Relaxed surfaces of BaNb7O9 (P4/mmm)

Miller indices refer to the conventional cell with roughly a = 4.2 Å, c = 12.4 Å. A slab's termination, or an adsorbate's site, needn't be the most stable one. Unless it was free, the lattice is the bulk crystal's, which may come from another functional.

A (001) slab (BaNb7O9), relaxed in r2SCAN with the first 6 atoms held:
17
Lattice="4.201 0 0 0 4.201 0 0 0 26.2419" pbc="T T F"
Nb 2.101 0 11.988
Nb 0 2.101 11.988
O 0 0 12.063
O 2.101 0 14.122
O 0 2.101 14.122
Nb 2.101 2.101 14.122
O 2.101 2.101 7.907
Ba 0 0 8.036
O 2.101 0 9.881
O 0 2.101 9.881
Nb 2.101 2.101 9.963
O 0 0 16.165
Nb 2.101 0 16.286
Nb 0 2.101 16.286
Nb 2.101 2.101 18.209
O 2.101 0 18.312
O 0 2.101 18.312
